Relaxed surfaces of PdSbTe (P213)

Miller indices refer to the conventional cell with roughly a = 6.6 Å. A slab's termination, or an adsorbate's site, needn't be the most stable one. Unless it was free, the lattice is the bulk crystal's, which may come from another functional.

A (100) slab (8 Pd, 8 Sb and 8 Te atoms), relaxed in r2SCAN:
24
Lattice="6.61 0 0 0 6.61 0 0 0 25.8609" pbc="T T F"
Te 2.422 2.328 7.14
Sb 0.949 5.523 7.197
Pd 0.047 3.232 8.141
Pd 3.225 6.502 8.161
Te 5.812 0.71 8.633
Sb 4.112 4.038 8.664
Sb 2.455 0.967 10.491
Te 0.868 4.281 10.498
Pd 0.028 0.162 11.335
Pd 3.339 3.401 11.251
Sb 5.797 2.607 12.08
Te 4.134 5.907 12.117
Te 2.476 2.602 13.744
Sb 0.813 5.912 13.781
Pd 6.582 3.467 14.526
Pd 3.271 0.096 14.61
Te 5.742 0.976 15.363
Sb 4.155 4.272 15.37
Sb 2.498 0.733 17.197
Te 0.798 4.015 17.228
Pd 3.385 3.197 17.699
Pd 6.563 6.537 17.72
Sb 5.661 2.218 18.664
Te 4.188 5.633 18.72

A (201) slab (16 Pd, 16 Sb and 16 Te atoms), relaxed in r2SCAN with the first 16 atoms held:
48
Lattice="6.61 0 0 0 14.7804 0 0 0 26.1163" pbc="T T F"
Te 0.828 7.023 11.576
Te 5.782 10.717 11.58
Pd 3.337 5.898 11.904
Pd 6.578 13.345 11.932
Sb 0.833 1.106 12.307
Sb 5.777 4.795 12.319
Sb 2.472 9.986 13.052
Sb 4.138 13.675 13.064
Pd 3.273 1.436 13.439
Pd 0.032 8.882 13.467
Te 2.477 4.064 13.792
Te 4.133 7.757 13.795
Te 5.782 1.848 14.536
Te 0.828 12.935 14.532
Pd 6.578 4.477 14.889
Pd 3.337 11.81 14.86
Te 1.867 7.401 7.262
Sb 2.395 12.905 7.582
Te 4.3 10.777 7.955
Pd 0.108 11.799 8.179
Te 5.951 4.645 8.434
Pd 3.651 5.873 8.4
Te 0.935 1.224 8.598
Sb 1.15 9.554 9.049
Pd 6.549 7.174 9.122
Pd 3.271 14.761 9.231
Sb 5.797 13.89 9.365
Sb 2.5 4.184 10.043
Sb 4.2 7.688 10.119
Pd 0.054 2.998 10.519
Pd 3.337 10.181 10.498
Te 4.137 1.945 10.817
Te 2.433 12.805 10.885
Sb 5.777 10.702 15.151
Sb 0.779 7.089 15.452
Sb 2.345 1.009 16.046
Sb 4.17 4.975 15.989
Pd 3.299 7.492 16.315
Pd 6.489 14.749 16.385
Te 4.103 13.54 16.797
Te 2.553 10.026 16.913
Pd 3.259 2.976 17.405
Te 0.792 3.989 17.513
Te 5.686 7.898 17.598
Pd 0.014 10.439 17.59
Sb 5.556 1.878 18.058
Sb 0.582 12.962 18.345
Sb 4.76 11.703 18.987

A (210) slab (16 Pd, 16 Sb and 16 Te atoms), relaxed in r2SCAN:
48
Lattice="6.61 0 0 0 14.7804 0 0 0 26.1327" pbc="T T F"
Te 6.091 14.25 8.067
Te 1.802 2.202 8.264
Sb 4.937 2.797 8.277
Te 4.329 10.662 8.297
Sb 4.095 6.839 8.5
Pd 3.706 0.435 8.559
Pd 2.947 4.531 8.923
Te 0.417 6.053 8.857
Pd 0.153 11.733 8.9
Sb 1.119 9.216 9.069
Sb 2.603 12.802 9.081
Pd 6.498 1.454 10.089
Pd 3.484 8.823 10.231
Sb 4.111 0.966 11.134
Te 4.247 4.784 11.187
Te 5.973 8.588 11.291
Sb 5.79 12.195 11.288
Pd 0.135 5.961 11.586
Pd 3.345 13.224 11.637
Sb 0.91 3.331 11.73
Te 0.834 14.445 11.903
Sb 2.621 6.993 11.987
Te 2.555 10.678 12.123
Pd 3.319 2.863 12.927
Pd 0.014 10.439 13.206
Te 5.86 2.625 14.01
Sb 5.926 6.309 14.146
Te 4.139 13.638 14.229
Sb 4.215 9.971 14.402
Pd 0.04 0.078 14.496
Pd 3.44 7.342 14.547
Sb 2.485 1.107 14.844
Te 2.668 4.714 14.842
Te 0.942 8.518 14.946
Sb 0.806 12.337 14.999
Pd 0.179 4.48 15.901
Pd 3.193 11.848 16.044
Sb 5.908 0.501 17.052
Sb 4.424 4.086 17.063
Pd 3.458 1.57 17.232
Pd 6.252 8.771 17.209
Te 3.722 7.249 17.276
Sb 0.79 6.464 17.633
Pd 0.401 12.868 17.574
Te 1.024 2.64 17.836
Sb 1.632 10.506 17.856
Te 5.107 11.1 17.869
Te 2.786 13.832 18.066
